Relaxed point defects in InGeO3 (P-31m)

Each is one defect in a periodic cell, named by the atoms that it adds and removes. Nearby atoms may have rearranged, and its site needn't be the most stable one. Unless it was free, the lattice is the bulk crystal's, which may come from another functional.

O in place of one In atom (Ge16In15O49, charge +2, atomic moments summing to 0.9 μB), loosely relaxed in r2SCAN:
80
Lattice="-4.987 -8.6377 0 -9.9739 0 0 0 0 -13.6451" pbc="T T T"
Ge -12.47 -7.225 -13.558
Ge -7.487 -1.392 -13.556
O -8.336 -8.631 -12.707
O -8.387 -5.915 -12.627
O -3.458 -5.901 -12.591
O -5.621 -4.378 -12.617
O -10.606 -4.241 -12.582
O -8.436 -2.709 -12.57
O -3.416 -2.725 -12.641
O -5.905 -1.675 -12.558
O -12.962 -8.625 -12.497
O -10.892 -6.943 -12.549
O -5.995 -7.545 -12.362
O -1.046 -1.274 -12.428
O -0.487 -0.064 -11.943
In -10.129 -8.631 -11.559
In -7.485 -4.298 -11.585
In -2.511 -4.318 -11.578
In -12.436 -4.338 -8.894
In -7.452 -4.313 -8.896
In -4.956 -0.007 -8.882
In -9.926 -0.006 -8.152
O -13.915 -6.911 -8.012
O -8.934 -1.741 -7.996
O -1.957 -0.013 -8.038
O -9.044 -7.028 -7.878
O -6.52 -5.925 -7.902
O -9.282 -4.351 -7.852
O -4.311 -4.299 -7.881
O -11.504 -2.741 -7.879
O -6.511 -2.748 -7.852
O -4.055 -1.626 -7.885
O -11.489 -5.897 -7.847
O -6.791 -0.006 -7.849
Ge -7.478 -7.194 -6.876
Ge -4.947 -5.728 -6.86
Ge -2.492 -1.465 -6.872
Ge -12.401 -7.177 -6.834
Ge -9.935 -5.764 -6.794
Ge -9.929 -2.924 -6.837
Ge -4.954 -2.889 -6.808
Ge -7.416 -1.472 -6.828
O -5.802 -7.175 -5.973
O -10.796 -1.485 -5.954
O -8.237 -0.004 -5.934
O -13.373 -5.94 -5.786
O -8.348 -5.947 -5.763
O -5.591 -4.348 -5.759
O -8.382 -2.703 -5.763
O -3.371 -2.715 -5.771
O -3.078 -0.01 -5.821
O -10.878 -7.035 -5.74
O -10.564 -4.309 -5.734
O -5.888 -1.618 -5.744
In -12.443 -4.343 -4.774
In -7.453 -4.315 -4.768
In -4.908 -0.009 -4.79
In -9.952 -0.005 -4.705
In -10.046 -8.629 -2.103
In -12.398 -4.265 -2.055
In -5.015 -8.635 -2.017
In -7.439 -4.355 -2.038
O -6.91 -8.632 -1.086
O -9.115 -6.969 -1.137
O -9.339 -4.319 -1.093
O -4.355 -4.281 -1.146
O -4.119 -1.637 -1.132
O -11.826 -8.626 -1.038
O -4.088 -7.08 -0.981
O -11.6 -5.878 -0.993
O -6.62 -2.734 -1.004
O -9.077 -1.542 -0.972
O -6.516 -6.007 -0.901
O -1.534 -2.636 -0.928
Ge -7.643 -7.236 -0.073
Ge -4.877 -5.675 -0.095
Ge -2.634 -1.401 -0.058
Ge -10.014 -5.727 0.001
Ge -9.888 -2.912 -0.041
Ge -5.028 -2.878 -0.021

O in place of one In atom (Ge16In15O49, charge -2, atomic moments summing to 0.8 μB), loosely relaxed in r2SCAN:
80
Lattice="-4.987 -8.6377 0 -9.9739 0 0 0 0 -13.6451" pbc="T T T"
Ge -12.517 -7.256 -13.612
Ge -7.479 -7.209 -13.621
Ge -5.038 -5.804 -13.614
Ge -10.022 -2.867 -13.62
Ge -2.468 -1.458 -13.619
Ge -7.516 -1.436 -13.623
O -10.912 -7.038 -12.611
O -6.017 -6.936 -12.58
O -8.477 -5.933 -12.61
O -3.417 -5.888 -12.648
O -10.648 -4.364 -12.624
O -5.64 -4.3 -12.613
O -8.396 -2.8 -12.648
O -3.462 -2.741 -12.616
O -0.985 -1.695 -12.601
O -5.908 -1.638 -12.617
O -8.05 -0.036 -12.6
O -3.214 -0.02 -12.642
In -7.478 -4.386 -11.644
In -2.509 -4.312 -11.642
In -5.043 -0.016 -11.643
O -14.681 -8.18 -10.783
In -14.911 -8.618 -8.856
In -9.946 -8.626 -8.927
In -12.443 -4.331 -8.924
In -7.435 -4.321 -8.931
O -11.791 -8.622 -7.878
O -6.802 -8.628 -7.908
O -9.009 -7.027 -7.891
O -11.505 -5.914 -7.875
O -6.51 -5.911 -7.872
O -9.292 -4.316 -7.897
O -4.305 -4.313 -7.869
O -11.508 -2.716 -7.902
O -6.515 -2.71 -7.896
O -9.005 -1.604 -7.915
O -4.025 -1.594 -7.898
O -13.991 -7.013 -7.842
Ge -9.939 -2.875 -6.852
Ge -2.454 -1.436 -6.851
Ge -12.43 -7.187 -6.808
Ge -7.438 -7.188 -6.835
Ge -9.934 -5.751 -6.834
Ge -4.946 -5.749 -6.803
Ge -4.949 -2.87 -6.834
Ge -7.441 -1.429 -6.841
O -8.086 -8.633 -5.803
O -10.851 -7.032 -5.777
O -5.877 -7.035 -5.766
O -13.348 -5.906 -5.753
O -8.367 -5.91 -5.785
O -10.581 -4.308 -5.786
O -5.6 -4.303 -5.77
O -8.368 -2.711 -5.809
O -3.376 -2.706 -5.787
O -10.854 -1.587 -5.808
O -5.871 -1.591 -5.79
O -8.093 -0.001 -5.772
In -12.424 -4.299 -4.725
In -7.457 -4.302 -4.737
In -9.941 -0.003 -4.704
In -4.937 0 -4.739
In -2.526 -4.358 -2.011
In -7.524 -4.305 -2.013
In -4.989 -0.023 -2.014
In -0.021 -0.031 -1.969
O -9.055 -7.035 -1.082
O -4.088 -7.041 -1.063
O -11.57 -5.982 -1.086
O -6.59 -5.925 -1.114
O -4.397 -4.352 -1.086
O -9.396 -4.329 -1.089
O -6.565 -2.699 -1.088
O -1.592 -2.732 -1.129
O -9.05 -1.661 -1.092
O -4.052 -1.64 -1.083
O -6.862 -0.019 -1.121
O -1.9 -0.01 -1.082
Ge -10.011 -5.779 -0.041
Ge -5.002 -2.896 -0.042

O in place of one In atom (Ge16In15O49, charge -4, atomic moments summing to 0.7 μB), loosely relaxed in r2SCAN:
80
Lattice="-4.987 -8.6377 0 -9.9739 0 0 0 0 -13.6451" pbc="T T T"
Ge -7.533 -7.215 -13.625
Ge -2.547 -1.446 -13.625
O -10.98 -7.044 -12.697
O -3.479 -5.889 -12.681
O -8.469 -2.772 -12.682
O -5.996 -1.618 -12.689
O -8.225 -0.011 -12.746
O -3.311 -0.012 -12.692
O -6.03 -6.984 -12.622
O -8.514 -5.905 -12.633
O -10.706 -4.358 -12.638
O -5.718 -4.305 -12.633
O -3.527 -2.755 -12.632
O -1.044 -1.679 -12.623
In -7.554 -4.338 -11.635
In -2.565 -4.322 -11.637
In -5.22 -0.009 -11.592
O -11.88 -8.622 -10.123
In -13.892 -8.624 -9.593
In -10.031 -8.623 -8.906
In -12.448 -4.346 -8.886
In -7.464 -4.272 -8.887
O -6.919 -8.627 -7.926
O -6.548 -5.901 -7.912
O -9.322 -4.279 -7.885
O -4.335 -4.334 -7.889
O -11.536 -2.715 -7.911
O -13.925 -7.063 -7.845
O -9.104 -6.988 -7.848
O -11.54 -5.884 -7.776
O -6.556 -2.732 -7.78
O -4.118 -1.623 -7.846
O -8.939 -1.55 -7.845
O -11.629 -8.627 -7.505
Ge -7.482 -7.227 -6.904
Ge -4.967 -5.815 -6.878
Ge -9.955 -2.799 -6.876
Ge -2.497 -1.388 -6.904
Ge -9.956 -5.711 -6.779
Ge -4.97 -2.903 -6.783
Ge -12.452 -7.18 -6.69
Ge -7.466 -1.435 -6.691
O -8.148 -8.626 -5.755
O -5.924 -7.038 -5.811
O -8.363 -5.896 -5.797
O -5.6 -4.369 -5.776
O -10.587 -4.246 -5.773
O -3.378 -2.718 -5.796
O -0.939 -1.577 -5.81
O -3.446 -5.905 -5.71
O -8.434 -2.708 -5.708
O -13.098 -8.626 -5.6
O -10.899 -6.901 -5.604
O -5.915 -1.717 -5.605
In -9.982 -8.629 -4.768
In -12.435 -4.297 -4.766
In -7.446 -4.317 -4.766
In -5.05 -8.626 -4.748
In -7.588 -4.322 -2.055
In -2.605 -4.339 -2.055
In -5.016 -0.011 -2.046
In -0.09 -0.01 -2.01
O -4.141 -6.989 -1.151
O -9.129 -1.67 -1.152
O -6.918 -0.013 -1.201
O -9.096 -7.007 -1.112
O -11.627 -5.95 -1.128
O -6.654 -5.926 -1.13
O -9.454 -4.32 -1.107
O -4.468 -4.34 -1.103
O -6.64 -2.711 -1.121
O -1.669 -2.735 -1.132
O -4.112 -1.653 -1.111
O -1.962 -0.011 -1.106
Ge -12.575 -7.244 -0.051
Ge -10.063 -5.774 -0.065
Ge -5.077 -2.887 -0.06
Ge -5.104 -5.804 -0.004
Ge -10.092 -2.858 -0.008
Ge -7.59 -1.417 -0.049

O in place of one Ge atom (Ge15In16O49, charge -2), loosely relaxed in r2SCAN:
80
Lattice="-4.987 -8.6377 0 -9.9739 0 0 0 0 -13.6451" pbc="T T T"
Ge -10.04 -5.733 -13.614
Ge -2.424 -1.333 -13.603
Ge -4.898 -2.836 -13.37
O -4.888 -6.156 -13.096
O -8.205 -0.071 -12.861
O -7.986 -8.442 -12.586
O -11.006 -7.036 -12.64
O -8.427 -5.847 -12.605
O -10.76 -4.287 -12.622
O -8.383 -2.749 -12.621
O -10.781 -1.52 -12.646
O -5.932 -1.442 -12.604
O -5.914 -6.93 -12.355
O -13.585 -6.346 -12.416
O -3.361 -2.295 -12.301
In -2.903 -4.327 -11.861
O -5.365 -3.896 -11.933
In -9.877 -8.548 -11.665
In -7.339 -4.313 -11.631
In -9.823 -0.014 -11.588
In -2.563 -4.375 -9.055
In -7.545 -4.353 -8.935
In -5.017 -0.001 -8.941
In -0.027 -0.02 -8.887
O -9.091 -7.054 -7.873
O -4.096 -7.037 -7.906
O -11.586 -5.938 -7.894
O -6.595 -5.94 -7.889
O -9.377 -4.353 -7.867
O -4.375 -4.339 -7.878
O -6.605 -2.753 -7.881
O -1.633 -2.773 -7.921
O -9.092 -1.651 -7.922
O -4.123 -1.614 -7.893
O -6.88 -0.025 -7.921
O -1.899 -0.022 -7.925
Ge -12.506 -7.216 -6.852
Ge -10.04 -2.917 -6.856
Ge -7.528 -1.465 -6.858
Ge -2.539 -1.478 -6.877
Ge -7.515 -7.213 -6.841
Ge -10.027 -5.781 -6.822
Ge -5.024 -5.771 -6.834
Ge -5.033 -2.908 -6.843
O -10.94 -7.078 -5.789
O -5.942 -7.072 -5.805
O -8.447 -5.941 -5.771
O -3.457 -5.948 -5.776
O -10.684 -4.344 -5.766
O -5.672 -4.34 -5.769
O -8.468 -2.729 -5.801
O -3.468 -2.727 -5.782
O -5.963 -1.622 -5.79
O -0.974 -1.625 -5.835
O -8.185 -0.024 -5.83
O -3.158 -0.029 -5.811
In -7.536 -4.309 -4.75
In -4.998 -0.037 -4.781
In -0.054 -0.048 -4.754
In -2.568 -4.335 -4.721
In -4.865 -0.036 -2.058
In -7.501 -4.328 -2.009
In -2.601 -4.291 -1.956
In -9.905 -0.014 -2.045
O -13.735 -7.078 -1.546
O -6.615 -5.914 -1.161
O -8.952 -1.74 -1.189
O -6.727 -0.125 -1.158
O -11.53 -5.906 -1.086
O -9.381 -4.336 -1.059
O -1.542 -2.62 -1.064
O -6.769 -8.565 -1.041
O -9.104 -7.038 -1.016
O -6.41 -2.882 -0.907
O -4.014 -1.563 -0.95
O -3.829 -4.178 -0.361
Ge -12.503 -7.287 -0.266
Ge -7.45 -7.051 -0.097
Ge -7.424 -1.521 -0.085
Ge -9.973 -2.888 -0.021

O in place of one Ge atom (Ge15In16O49, charge -4), relaxed in r2SCAN:
80
Lattice="-4.987 -8.6377 0 -9.9739 0 0 0 0 -13.6451" pbc="T T T"
Ge -9.769 -5.777 -13.57
Ge -2.489 -1.592 -13.637
Ge -7.484 -1.392 -13.536
Ge -5.056 -2.985 -13.402
O -5.657 -7.437 -13.114
O -13.189 -5.861 -12.693
O -13.053 -8.541 -12.553
O -8.134 -5.987 -12.635
O -3.013 -0.069 -12.56
O -10.744 -7.01 -12.497
O -10.384 -4.36 -12.473
O -3.393 -2.783 -12.491
O -10.921 -1.73 -12.544
O -8.449 -2.588 -12.426
O -5.923 -1.584 -12.414
O -5.559 -4.262 -12.246
In -9.979 -0.037 -11.678
In -12.346 -4.412 -11.63
In -7.464 -4.264 -11.616
In -4.859 -0.005 -11.615
In -5.066 -8.636 -8.911
In -7.587 -4.308 -8.893
In -2.539 -4.32 -8.898
In -5.031 -0.004 -8.886
O -4.12 -7.033 -7.884
O -6.627 -5.929 -7.893
O -4.401 -4.313 -7.87
O -6.626 -2.701 -7.86
O -9.128 -1.596 -7.858
O -1.939 -0.009 -7.874
O -11.877 -8.631 -7.85
O -9.127 -7.031 -7.834
O -11.607 -5.924 -7.823
O -9.418 -4.31 -7.824
O -1.644 -2.717 -7.823
O -4.128 -1.603 -7.822
Ge -12.544 -7.2 -6.783
Ge -7.541 -7.194 -6.805
Ge -10.049 -5.751 -6.764
Ge -5.061 -5.762 -6.82
Ge -10.054 -2.865 -6.763
Ge -5.059 -2.888 -6.793
Ge -7.557 -1.428 -6.797
Ge -2.556 -1.441 -6.765
O -13.196 -8.634 -5.753
O -5.968 -7.056 -5.791
O -8.465 -5.914 -5.757
O -3.493 -5.905 -5.771
O -5.731 -4.326 -5.795
O -8.475 -2.705 -5.755
O -8.199 -8.631 -5.746
O -10.966 -7.048 -5.716
O -10.699 -4.312 -5.719
O -3.49 -2.73 -5.722
O -5.984 -1.6 -5.74
O -0.986 -1.569 -5.729
In -7.575 -4.299 -4.662
In -5.048 -0.019 -4.68
In -2.594 -4.331 -4.61
In -5.056 -8.599 -4.529
O -5.042 -3.991 -2.489
In -7.132 -4.451 -1.988
In -4.891 -0.117 -1.955
In -12.624 -4.722 -1.906
In -5.061 -8.104 -1.675
O -6.609 -6.385 -1.556
O -13.424 -6.874 -1.53
O -2.003 -0.278 -1.214
O -4.525 -4.279 -1.102
O -9.014 -7.159 -0.955
O -11.223 -5.948 -1.024
O -9.079 -4.314 -0.939
O -11.565 -2.979 -0.947
O -4.136 -1.71 -0.884
O -9.086 -1.468 -0.94
O -6.677 -0.051 -0.906
O -6.639 -2.785 -0.781
Ge -7.341 -7.318 -0.133
Ge -12.359 -7.117 -0.014
Ge -9.913 -2.899 -0.001

O in place of one Ge atom (Ge15In16O49, charge -1, atomic moments summing to 0.9 μB), loosely relaxed in r2SCAN:
80
Lattice="-4.987 -8.6377 0 -9.9739 0 0 0 0 -13.6451" pbc="T T T"
Ge -2.434 -1.33 -13.624
Ge -4.892 -2.865 -13.417
O -4.871 -6.078 -12.932
O -8.412 -5.856 -12.651
O -10.795 -1.529 -12.662
O -8.1 -0.073 -12.737
O -7.971 -8.43 -12.622
O -10.977 -7.033 -12.642
O -10.715 -4.287 -12.644
O -8.4 -2.736 -12.626
O -5.91 -1.507 -12.587
O -5.83 -6.995 -12.409
O -13.605 -6.307 -12.28
O -3.383 -2.298 -12.305
O -5.449 -4.015 -12.049
In -2.753 -4.259 -11.835
In -9.853 -8.582 -11.66
In -7.448 -4.307 -11.595
In -9.777 -0.118 -11.54
In -2.561 -4.361 -9.013
In -7.548 -4.346 -8.908
In -5.022 -0.002 -8.934
In -0.043 -0.019 -8.862
O -9.096 -7.041 -7.894
O -4.104 -7.038 -7.904
O -11.594 -5.936 -7.906
O -6.595 -5.941 -7.9
O -9.396 -4.344 -7.889
O -4.381 -4.336 -7.888
O -1.635 -2.754 -7.922
O -6.606 -2.748 -7.886
O -9.093 -1.649 -7.92
O -4.126 -1.613 -7.894
O -6.885 -0.023 -7.923
O -1.915 -0.014 -7.928
Ge -12.511 -7.214 -6.859
Ge -10.043 -2.909 -6.856
Ge -7.532 -1.464 -6.859
Ge -2.547 -1.467 -6.873
Ge -7.527 -7.207 -6.849
Ge -10.033 -5.774 -6.839
Ge -5.029 -5.768 -6.839
Ge -5.035 -2.903 -6.845
O -10.944 -7.068 -5.802
O -5.954 -7.063 -5.807
O -8.452 -5.928 -5.793
O -3.461 -5.946 -5.786
O -10.69 -4.339 -5.782
O -5.673 -4.337 -5.778
O -8.47 -2.731 -5.805
O -3.471 -2.724 -5.786
O -5.968 -1.623 -5.793
O -0.977 -1.613 -5.834
O -8.182 -0.021 -5.829
O -3.172 -0.018 -5.815
In -7.537 -4.309 -4.764
In -5.015 -0.03 -4.796
In -0.051 -0.033 -4.772
In -2.569 -4.334 -4.748
In -4.883 -0.057 -2.095
In -9.908 -0.001 -2.063
In -7.479 -4.336 -2.045
In -2.595 -4.286 -1.969
O -13.861 -7.083 -1.28
O -6.582 -5.907 -1.159
O -8.95 -1.695 -1.156
O -6.79 -8.578 -1.086
O -9.113 -7.034 -1.072
O -11.554 -5.919 -1.082
O -9.378 -4.327 -1.094
O -1.545 -2.619 -1.077
O -6.737 -0.115 -1.14
O -4.026 -1.571 -0.958
O -6.416 -2.874 -0.928
O -3.79 -4.19 -0.341
Ge -12.459 -7.309 -0.203
Ge -7.468 -7.061 -0.169
Ge -9.968 -2.877 -0.058
Ge -7.413 -1.524 -0.066
Ge -10.026 -5.736 -0.011

O in place of one Ge atom (Ge15In16O49, charge -3, atomic moments summing to 0.8 μB), loosely relaxed in r2SCAN:
80
Lattice="-4.987 -8.6377 0 -9.9739 0 0 0 0 -13.6451" pbc="T T T"
Ge -9.771 -5.792 -13.567
Ge -9.925 -2.895 -13.598
Ge -2.486 -1.567 -13.588
Ge -7.505 -1.383 -13.529
Ge -5.088 -2.884 -13.283
O -13.034 -5.589 -13.166
O -5.626 -7.432 -13.08
O -13.075 -8.469 -12.609
O -8.139 -5.965 -12.612
O -10.796 -6.995 -12.525
O -10.404 -4.37 -12.479
O -10.919 -1.719 -12.512
O -3.014 -0.047 -12.529
O -3.402 -2.764 -12.445
O -8.441 -2.578 -12.396
O -5.957 -1.535 -12.355
O -5.541 -4.29 -12.302
In -9.845 -8.569 -11.573
In -12.388 -4.461 -11.64
In -7.439 -4.266 -11.59
In -9.969 -0.042 -11.637
In -2.563 -4.36 -8.885
In -7.586 -4.318 -8.852
In -5.05 -0.006 -8.855
In -0.077 -0.016 -8.865
O -4.13 -7.037 -7.869
O -6.637 -5.939 -7.865
O -4.419 -4.325 -7.857
O -1.949 -0.021 -7.867
O -9.135 -7.044 -7.81
O -11.617 -5.946 -7.814
O -9.426 -4.332 -7.817
O -6.636 -2.716 -7.828
O -1.66 -2.742 -7.837
O -9.133 -1.623 -7.845
O -4.144 -1.613 -7.815
O -6.909 -0.009 -7.833
Ge -12.558 -7.215 -6.763
Ge -7.549 -7.208 -6.788
Ge -5.068 -5.773 -6.797
Ge -10.069 -2.888 -6.763
Ge -5.066 -2.899 -6.774
Ge -2.567 -1.462 -6.768
Ge -7.569 -1.443 -6.775
Ge -10.06 -5.768 -6.748
O -5.981 -7.062 -5.771
O -5.733 -4.336 -5.766
O -10.979 -7.063 -5.701
O -8.481 -5.934 -5.729
O -3.502 -5.919 -5.75
O -10.712 -4.33 -5.714
O -8.49 -2.724 -5.738
O -3.498 -2.742 -5.715
O -5.992 -1.608 -5.722
O -1.002 -1.598 -5.733
O -8.23 -0.012 -5.743
O -3.21 -0.011 -5.735
In -7.582 -4.318 -4.676
In -5.046 -0.028 -4.679
In -2.596 -4.343 -4.593
In -5.084 -8.627 -4.543
O -5.054 -3.846 -2.642
In -7.278 -4.429 -1.964
In -4.834 -0.094 -1.955
In -12.456 -4.736 -1.841
In -5.063 -8.152 -1.705
O -13.405 -6.945 -1.641
O -6.55 -6.291 -1.48
O -4.519 -4.173 -1.472
O -11.084 -6.097 -1.191
O -2.002 -0.258 -1.177
O -8.948 -7.168 -0.913
O -9.126 -4.307 -0.926
O -11.564 -2.951 -0.912
O -9.085 -1.495 -0.925
O -6.642 -0.102 -0.916
O -4.146 -1.74 -0.836
O -6.62 -2.804 -0.742
Ge -7.294 -7.281 -0.089
Ge -12.332 -7.143 -0.139

O in place of one Ge atom (Ge15In16O49, charge +1, atomic moments summing to 0.8 μB), relaxed in r2SCAN:
80
Lattice="-4.987 -8.6377 0 -9.9739 0 0 0 0 -13.6451" pbc="T T T"
O -4.987 -6.367 -13.631
Ge -9.974 -5.737 -13.641
Ge -9.977 -2.888 -13.642
Ge -4.993 -2.928 -13.642
Ge -7.482 -1.44 -13.615
Ge -12.407 -7.216 -13.493
O -5.819 -7.178 -12.795
O -8.322 -5.904 -12.694
O -8.052 -8.598 -12.612
O -10.807 -7.048 -12.551
O -10.595 -4.318 -12.568
O -8.424 -2.702 -12.568
O -3.398 -2.696 -12.606
O -5.89 -1.578 -12.614
O -0.928 -1.605 -12.611
O -5.56 -4.229 -12.477
O -8.067 -0.04 -12.5
O -13.25 -6.071 -12.272
In -7.431 -4.31 -11.621
In -2.495 -4.244 -11.564
In -4.907 -0.056 -11.566
In -9.901 -0.138 -11.52
In -9.967 -8.626 -8.864
In -7.489 -4.311 -8.875
In -2.498 -4.29 -8.855
In -5.009 -8.609 -8.83
O -11.825 -8.617 -7.872
O -6.869 -8.617 -7.884
O -9.057 -7.006 -7.88
O -4.062 -7.015 -7.874
O -11.55 -5.898 -7.865
O -6.558 -5.913 -7.876
O -9.344 -4.294 -7.877
O -4.36 -4.306 -7.881
O -6.564 -2.705 -7.878
O -1.567 -2.683 -7.872
O -9.052 -1.578 -7.868
O -4.065 -1.597 -7.867
Ge -12.465 -7.18 -6.82
Ge -7.496 -7.179 -6.823
Ge -9.981 -5.737 -6.821
Ge -4.994 -5.741 -6.822
Ge -9.98 -2.854 -6.819
Ge -4.993 -2.868 -6.823
Ge -7.48 -1.423 -6.827
Ge -2.506 -1.422 -6.815
O -13.093 -8.619 -5.759
O -8.138 -8.618 -5.773
O -10.904 -7.007 -5.763
O -5.925 -7.014 -5.769
O -8.411 -5.897 -5.78
O -3.43 -5.913 -5.767
O -10.619 -4.294 -5.765
O -5.629 -4.306 -5.767
O -8.417 -2.686 -5.77
O -3.421 -2.707 -5.769
O -5.918 -1.595 -5.78
O -0.932 -1.573 -5.774
In -9.993 -8.626 -4.777
In -4.975 -8.605 -4.806
In -7.488 -4.293 -4.786
In -2.502 -4.311 -4.77
In -7.481 -4.24 -2.078
In -5.076 -0.057 -2.075
In -0.075 -0.127 -2.115
In -2.55 -4.313 -2.017
O -6.699 -6.068 -1.356
O -4.433 -4.221 -1.18
O -9.144 -7.052 -1.088
O -9.35 -4.316 -1.066
O -11.534 -2.709 -1.066
O -1.911 -0.041 -1.134
O -11.902 -8.591 -1.026
O -6.586 -2.688 -1.032
O -9.056 -1.602 -1.027
O -4.096 -1.575 -1.019
O -11.631 -5.897 -0.938
O -4.156 -7.167 -0.831
Ge -7.546 -7.22 -0.142
Ge -2.502 -1.445 -0.023
